Relaxed crystal structures

Ti2FeZn2 (I4/mmm), relaxed in r2SCAN:
{"group": "I4/mmm", "cell": {"a": 3.004, "c": 16.087}, "sites": [["Fe", "2a", 0, 0, 0], ["Ti", "4e", 0, 0, 0.4104], ["Zn", "4e", 0, 0, 0.2036]]}

Mg2Ti3Fe2 (I4/mmm), relaxed in r2SCAN:
{"group": "I4/mmm", "cell": {"a": 2.993, "c": 26.038}, "sites": [["Ti", "2a", 0, 0, 0], ["Fe", "4e", 0, 0, 0.4408], ["Ti", "4e", 0, 0, 0.1121], ["Mg", "4e", 0, 0, 0.2968]]}

MgTi3Fe2Zn (Cmmm), relaxed in r2SCAN:
{"group": "Cmmm", "cell": {"a": 4.283, "b": 23.287, "c": 4.243}, "sites": [["Ti", "2b", 0.5, 0, 0], ["Ti", "2d", 0, 0, 0.5], ["Fe", "4i", 0, 0.0666, 0], ["Fe", "4j", 0, 0.4349, 0.5], ["Ti", "4j", 0, 0.1246, 0.5], ["Ti", "4i", 0, 0.3752, 0], ["Mg", "4i", 0, 0.2124, 0], ["Zn", "4j", 0, 0.2925, 0.5]]}
